Relaxed surfaces of In25Se24 (P-31m)

Miller indices refer to the conventional cell with roughly a = 14.0 Å, c = 9.1 Å. A slab's termination, or an adsorbate's site, needn't be the most stable one. Unless it was free, the lattice is the bulk crystal's, which may come from another functional.

A (3-1-21) slab (75 In and 72 Se atoms), relaxed in r2SCAN+rVV10 with the first 62 atoms held:
147
Lattice="16.6461 0 0 3.8278 22.4757 0 0 0 27.8715" pbc="T T F"
Se 14.114 19.946 11.323
Se 12.198 8.714 11.356
Se 14.169 1.851 11.789
Se 16.118 13.083 11.757
In 13.482 13.235 11.767
In 11.516 2.004 11.857
In 7.291 9.557 11.896
In 3.065 17.111 11.936
In 1.099 5.88 12.026
Se 15.109 6.032 12.036
Se 17.058 17.264 12.004
Se 2.383 10.401 12.437
In 16.371 10.558 12.538
Se 4.295 21.645 12.469
In 18.291 21.795 12.532
In 5.96 14.511 12.585
In 4.085 3.16 12.716
Se 1.442 3.346 12.719
Se 3.324 14.584 12.719
Se 5.233 7.603 13.099
Se 7.243 18.986 13.108
In 4.591 19.111 13.218
In 7.043 0.51 13.296
In 2.584 7.892 13.262
In 8.995 11.792 13.329
Se 4.393 0.63 13.406
Se 6.336 12.025 13.478
Se 10.093 16.206 13.703
Se 8.278 5.031 13.799
In 7.445 16.474 13.898
In 13.805 20.375 13.911
In 5.636 5.112 13.967
In 11.997 9.012 13.98
Se 11.163 20.456 14.078
Se 9.348 9.28 14.174
Se 13.106 13.462 14.399
Se 11.221 2.381 14.471
In 10.447 13.695 14.549
In 8.571 2.5 14.582
In 16.857 17.595 14.616
In 14.851 6.375 14.659
Se 12.198 6.5 14.769
Se 14.209 17.883 14.778
Se 16.118 10.902 15.159
Se 17.999 22.14 15.158
In 15.357 22.326 15.162
In 1.15 3.692 15.345
In 13.482 10.975 15.292
In 3.07 14.928 15.339
Se 15.146 3.842 15.408
Se 17.058 15.085 15.44
Se 4.332 19.455 15.841
Se 2.383 8.223 15.874
In 16.376 8.375 15.941
In 18.342 19.607 15.852
In 4.098 1.007 16.021
In 12.151 15.929 15.981
Se 1.445 1.16 16.088
In 5.96 12.251 16.11
Se 3.324 12.403 16.121
Se 7.243 16.773 16.522
Se 5.328 5.54 16.554
Se 7.321 2.563 7.309
In 9.763 2.367 7.734
In 3.751 1.398 7.869
Se 12.247 11.087 7.92
Se 14.314 22.28 7.979
Se 14.248 4.213 8.194
In 4.083 5.225 8.273
In 14.683 10.839 8.35
In 16.919 22.29 8.436
Se 15.281 8.303 8.678
Se 17.224 19.655 8.67
In 11.83 3.938 8.775
Se 0.713 1.525 8.902
Se 2.571 12.666 8.897
In 19.833 19.588 9.105
In 14.852 1.93 9.204
In 17.925 8.169 9.155
In 16.789 12.37 9.323
Se 3.566 16.969 9.296
Se 1.409 5.62 9.406
Se 7.392 21.237 9.439
Se 5.506 9.748 9.588
In 6.208 16.907 9.747
In 3.049 10.284 9.837
In 7.11 2.829 9.935
In 4.924 21.674 9.891
Se 6.458 14.269 9.973
Se 4.495 3.01 10.12
In 5.458 7.071 10.186
Se 10.487 18.669 10.226
Se 8.177 7.259 10.284
In 9.131 14.269 10.308
In 11.994 11.258 10.513
In 8.001 18.985 10.547
In 9.961 0.003 10.642
Se 7.363 0.236 10.67
Se 9.347 11.641 10.67
Se 13.372 15.694 10.995
In 10.93 16.328 11.105
Se 11.259 4.594 11.209
In 8.547 4.886 11.171
In 14.824 8.546 11.325
In 16.734 19.795 11.346
In 2.721 5.696 16.536
In 4.603 16.934 16.545
Se 6.255 9.669 16.67
In 10.581 20.573 16.708
In 8.95 9.347 16.827
Se 8.113 21.091 16.985
Se 8.245 2.787 17.212
Se 10.103 13.915 17.182
In 5.595 2.976 17.314
In 7.495 14.258 17.289
In 8.576 0.159 17.446
In 11.485 6.476 17.366
Se 8.994 6.925 17.594
Se 11.277 18.277 17.635
In 13.911 18.348 17.57
Se 11.184 0.21 17.764
Se 13.084 11.241 17.923
In 14.426 3.807 17.992
In 16.422 15.128 18.049
In 10.421 11.358 18.07
In 13.241 8.598 18.15
Se 13.975 15.793 18.305
Se 11.962 4.183 18.354
In 0.766 1.82 18.52
Se 18.074 19.846 18.48
Se 15.885 8.512 18.577
In 2.606 12.393 18.714
In 18.155 17.262 18.732
In 16.236 5.884 18.764
Se 14.986 1.462 18.94
Se 16.777 12.787 18.997
In 5.599 10.343 19.104
In 15.387 20.301 19.082
Se 2.204 5.938 19.2
Se 4.151 17.059 19.19
In 2.852 3.379 19.495
In 4.43 14.45 19.459
Se 3.185 10.046 19.638
Se 5.276 3.14 19.918
Se 7.042 14.491 19.943
In 7.671 11.91 20.139
Se 10.096 11.713 20.638

A (10-10) slab (25 In and 24 Se atoms), relaxed in r2SCAN+rVV10 with the first 16 atoms held:
49
Lattice="8.9948 0 0 0 14.0067 0 0 0 24.5206" pbc="T T F"
In 1.394 6.977 11.115
In 7.6 7.03 11.115
In 1.412 0 11.213
In 7.583 0 11.213
Se 6.288 2.321 11.188
Se 2.689 4.668 11.212
Se 6.306 9.339 11.212
Se 2.707 11.685 11.188
Se 2.707 1.139 13.236
In 1.394 3.429 13.163
In 7.6 3.403 13.208
Se 6.447 5.81 13.189
Se 2.547 8.197 13.189
In 1.394 10.604 13.208
In 7.6 10.577 13.163
Se 6.288 12.868 13.236
Se 6.404 2.454 7.059
Se 2.596 4.544 7.067
Se 6.398 9.462 7.067
Se 2.591 11.552 7.059
In 1.348 6.641 7.539
In 7.647 7.365 7.539
In 7.648 0.362 7.561
In 1.347 13.645 7.561
In 1.401 3.502 9.147
In 7.594 10.505 9.147
Se 2.712 1.181 9.188
In 7.573 3.503 9.152
Se 6.249 5.826 9.152
Se 2.745 8.18 9.152
In 1.422 10.503 9.152
Se 6.283 12.826 9.188
Se 6.199 2.321 15.165
Se 2.796 11.686 15.165
In 7.573 0.04 15.283
Se 2.578 4.668 15.283
In 1.338 7.031 15.266
In 7.656 6.975 15.266
Se 6.417 9.339 15.283
In 1.422 13.967 15.283
In 4.497 7.003 15.546
In 1.164 2.961 16.83
In 7.831 11.046 16.83
In 7.421 3.578 17.161
In 1.574 10.429 17.161
Se 2.602 0.982 17.369
Se 6.475 5.978 17.389
Se 2.52 8.029 17.389
Se 6.393 13.024 17.369

A (3-1-21) slab (75 In and 72 Se atoms), relaxed in r2SCAN+rVV10 with the first 53 atoms held:
147
Lattice="16.6461 0 0 3.8278 22.4757 0 0 0 26.6502" pbc="T T F"
In 7.445 16.474 11.242
In 5.636 5.112 11.311
In 11.997 9.012 11.324
In 13.805 20.375 11.255
Se 11.163 20.456 11.422
Se 9.348 9.28 11.518
Se 13.106 13.462 11.743
Se 11.221 2.381 11.815
In 8.571 2.5 11.926
In 10.447 13.695 11.893
In 14.851 6.375 12.003
In 16.857 17.595 11.96
Se 12.198 6.5 12.113
Se 14.209 17.883 12.122
Se 16.118 10.902 12.503
Se 17.999 22.14 12.502
In 15.357 22.326 12.506
In 13.482 10.975 12.636
In 1.15 3.692 12.689
In 3.07 14.928 12.684
Se 15.146 3.842 12.752
Se 17.058 15.085 12.784
Se 2.383 8.223 13.218
Se 4.332 19.455 13.185
In 18.342 19.607 13.196
In 16.376 8.375 13.285
In 12.151 15.929 13.325
In 4.098 1.007 13.365
Se 1.445 1.16 13.433
In 5.96 12.251 13.455
Se 3.324 12.403 13.465
Se 5.328 5.54 13.898
Se 7.243 16.773 13.866
In 2.678 5.691 13.961
In 4.585 16.93 13.967
In 10.82 20.883 14.014
In 8.945 9.532 14.144
Se 6.303 9.718 14.148
Se 8.184 20.956 14.148
Se 8.276 2.882 14.537
Se 10.093 13.975 14.528
In 5.623 3.007 14.647
In 11.903 6.882 14.724
In 7.445 14.263 14.69
Se 9.253 7.002 14.835
In 13.855 18.163 14.757
Se 11.196 18.396 14.907
Se 11.125 0.102 15.132
Se 13.139 11.402 15.228
In 8.477 0.37 15.326
In 14.838 4.271 15.339
In 10.496 11.484 15.396
In 16.857 15.384 15.409
Se 7.23 6.45 7.191
Se 4.57 3.065 7.456
Se 6.795 14.795 7.537
Se 9.978 18.454 7.466
In 7.345 17.904 7.583
In 4.517 6.02 7.764
In 9.297 14.235 7.829
In 7.069 2.639 7.888
Se 7.417 0.021 8.071
Se 9.525 11.573 8.118
Se 11.212 4.771 8.257
In 10.038 0.273 8.444
In 11.011 16.367 8.365
In 7.076 8.916 8.529
In 12.156 11.643 8.471
Se 13.533 16.189 8.519
In 8.691 4.791 8.571
Se 14.264 20.1 8.641
Se 12.483 9.001 8.706
Se 14.251 1.996 8.849
Se 16.413 13.352 8.986
In 15.134 8.869 9.131
In 13.924 13.763 9.128
In 16.892 20.05 9.127
In 11.773 2.46 9.179
Se 17.193 17.401 9.309
Se 15.39 6.255 9.355
In 1.464 6.064 9.577
Se 2.669 10.581 9.649
Se 4.446 21.744 9.564
In 3.186 17.281 9.729
In 16.818 11.023 9.898
In 18.61 22.212 9.878
In 4.121 3.133 10.04
Se 1.487 3.459 10.046
In 6.027 14.463 10.02
Se 3.363 14.665 10.027
Se 7.349 18.9 10.323
Se 5.355 7.556 10.427
In 2.87 8.262 10.628
In 4.836 19.446 10.555
In 7.012 0.49 10.7
In 8.901 11.743 10.724
Se 4.38 0.595 10.76
Se 6.283 11.923 10.801
Se 10.098 16.157 11.029
Se 8.272 5.028 11.219
Se 12.202 4.355 15.431
Se 14.204 15.701 15.621
Se 18.019 19.935 15.849
Se 16.094 8.788 15.89
In 15.401 20.115 15.926
In 0.957 1.12 16.022
In 13.461 8.892 15.951
In 2.82 12.412 16.095
Se 15.119 1.827 16.223
Se 16.953 12.958 16.327
Se 2.341 5.923 16.604
In 16.353 6.25 16.611
Se 4.292 17.193 16.623
In 18.274 17.395 16.63
In 5.692 9.647 16.772
In 7.483 20.835 16.752
In 4.47 14.577 16.921
Se 4.986 21.277 17.001
In 2.363 3.318 17.073
Se 3.209 10.114 17.086
Se 5.084 3.128 17.296
Se 7.109 14.457 17.341
In 5.34 0.514 17.519
In 8.701 6.923 17.471
In 7.409 11.808 17.524
In 10.378 18.095 17.522
Se 7.889 18.506 17.664
Se 6.223 7.387 17.802
Se 7.991 0.382 17.944
Se 10.037 11.758 18.009
In 13.398 0.466 18.122
In 11.783 4.592 18.079
Se 10.769 15.67 18.132
In 10.436 9.109 18.206
In 12.146 20.215 18.179
In 13.291 15.491 18.285
Se 9.262 4.611 18.393
Se 14.776 20.285 18.532
Se 13.057 9.361 18.579
In 13.405 6.743 18.763
In 15.005 17.623 18.821
In 15.957 3.362 18.886
In 16.957 13.954 19.067
Se 17.507 17.063 19.113
Se 15.904 6.318 19.195
Se 14.324 13.404 19.184
Se 13.244 2.933 19.459

A (2-1-12) slab (75 In and 72 Se atoms), relaxed in r2SCAN+rVV10 with the first 61 atoms held:
147
Lattice="16.6461 0 0 0 24.2602 0 0 0 27.1022" pbc="T T F"
In 1.154 6.061 11.406
In 1.221 10.036 11.381
In 1.221 14.224 11.381
In 1.154 18.2 11.406
In 1.077 2.048 11.474
In 1.077 22.212 11.474
In 5.586 0 11.832
In 5.592 4.142 11.889
In 5.623 8.087 11.889
In 5.626 12.13 11.885
In 5.623 16.173 11.889
In 5.592 20.118 11.889
Se 7.241 2.067 12.2
Se 7.241 22.193 12.2
Se 7.318 6.089 12.34
Se 7.318 18.171 12.34
Se 7.281 10.11 12.364
Se 7.281 14.151 12.364
Se 13.193 2.021 12.824
Se 13.156 6.041 12.847
Se 13.156 18.219 12.847
Se 13.193 22.24 12.824
Se 13.233 10.063 12.987
Se 13.233 14.197 12.987
In 14.848 0 13.303
In 14.851 4.043 13.298
In 14.882 7.988 13.298
In 14.882 16.272 13.298
In 14.851 20.217 13.298
In 14.888 12.13 13.356
In 2.75 10.082 13.714
In 2.75 14.178 13.714
In 2.606 2.094 13.806
In 2.673 6.069 13.781
In 2.673 18.191 13.781
In 2.606 22.166 13.806
Se 4.228 0 14.135
Se 4.348 4.045 14.226
Se 4.37 8.062 14.233
Se 4.351 12.13 14.224
Se 4.37 16.199 14.233
Se 4.348 20.215 14.226
In 7.291 0 14.486
Se 10.233 4.045 14.746
Se 10.211 8.062 14.739
Se 10.23 12.13 14.747
Se 10.211 16.199 14.739
Se 10.233 20.215 14.746
Se 10.353 0 14.837
In 11.975 2.094 15.166
In 11.908 6.069 15.191
In 11.908 18.191 15.191
In 11.975 22.166 15.166
In 11.831 10.082 15.258
In 11.831 14.178 15.258
In 16.339 12.13 15.616
In 16.379 0 15.669
In 16.376 4.043 15.674
In 16.345 7.988 15.673
In 16.345 16.272 15.673
In 16.376 20.217 15.674
Se 5.471 7.981 7.265
Se 5.522 12.13 7.304
Se 5.471 16.28 7.265
Se 5.552 0 7.378
Se 5.581 4.006 7.407
Se 5.581 20.254 7.407
In 7.118 1.987 8.247
In 6.873 10.016 8.213
In 6.873 14.245 8.213
In 7.118 22.273 8.247
In 7.043 6.044 8.284
In 7.043 18.216 8.284
Se 2.388 6.09 9.045
Se 2.455 10.099 9.024
Se 2.455 14.161 9.024
Se 2.388 18.171 9.045
Se 2.395 2.039 9.127
Se 2.395 22.221 9.127
In 4.004 0 9.56
In 4.014 4.064 9.6
In 4.053 8.053 9.56
In 4.043 12.13 9.572
In 4.053 16.207 9.56
In 4.014 20.196 9.6
Se 10.103 12.13 9.651
In 9.135 2.029 10.248
In 8.835 9.961 10.238
In 8.835 14.3 10.238
In 9.135 22.231 10.248
In 9.073 6.058 10.311
In 9.073 18.202 10.311
Se 10.627 4.071 10.369
Se 10.552 8.133 10.377
Se 10.552 16.127 10.377
Se 10.627 20.19 10.369
Se 10.62 0 10.517
In 12.816 12.13 10.472
Se 16.133 0 10.975
Se 16.114 4.08 10.955
Se 16.146 8.089 10.962
Se 16.146 16.171 10.962
Se 16.114 20.18 10.955
Se 16.251 12.13 11.052
Se 1.349 10.086 15.974
Se 1.349 14.174 15.974
Se 1.385 2.027 16.134
Se 1.427 6.044 16.102
Se 1.427 18.216 16.102
Se 1.385 22.233 16.134
Se 7.077 10.209 16.402
Se 7.077 14.052 16.402
Se 6.926 6.012 16.568
Se 6.926 18.249 16.568
Se 7.183 1.813 16.691
Se 7.183 22.448 16.691
In 8.489 4.006 16.788
In 8.427 8.038 16.803
In 8.427 16.223 16.803
In 8.489 20.254 16.788
In 8.78 12.13 17.024
In 5.079 12.13 17.385
In 9.084 0 17.462
In 13.467 6.058 17.497
In 13.467 18.202 17.497
In 13.407 2.033 17.554
In 13.393 10.113 17.554
In 13.393 14.148 17.554
In 13.407 22.228 17.554
Se 15.069 12.13 17.947
Se 15.065 0 17.968
Se 15.116 4.065 17.985
Se 15.089 8.095 17.982
Se 15.089 16.165 17.982
Se 15.116 20.195 17.985
In 10.494 3.934 18.793
In 10.442 8.149 18.783
In 10.442 16.112 18.783
In 10.494 20.326 18.793
Se 11.872 6.091 19.638
Se 11.872 18.169 19.638
Se 11.929 10.074 19.746
In 10.039 12.13 19.651
Se 11.929 14.186 19.746
Se 12.074 2.143 19.798
Se 12.074 22.117 19.798
In 10.153 0 20.258
